Relaxed crystal structures

SrW4O12 (Im-3m), relaxed in r2SCAN:
{"group": "Im-3m", "cell": {"a": 7.683}, "sites": [["Sr", "2a", 0, 0, 0], ["W", "8c", 0.25, 0.25, 0.25], ["O", "24h", 0, 0.2465, 0.2465]]}
